Relaxed crystal structures

Gd4AsSe3 (I4/mmm), relaxed in r2SCAN:
{"group": "I4/mmm", "cell": {"a": 5.838, "c": 11.692}, "sites": [["Gd", "4c", 0, 0.5, 0], ["Gd", "4e", 0, 0, 0.2444], ["As", "2a", 0, 0, 0], ["Se", "2b", 0, 0, 0.5], ["Se", "4d", 0, 0.5, 0.25]]}

Gd4AsSe3 (R-3m), relaxed in r2SCAN:
{"group": "R-3m", "cell": {"a": 4.135, "c": 40.434}, "sites": [["As", "3a", 0, 0, 0], ["Se", "3b", 0, 0, 0.5], ["Se", "6c", 0, 0, 0.2496], ["Gd", "6c", 0, 0, 0.1259], ["Gd", "6c", 0, 0, 0.3733]]}
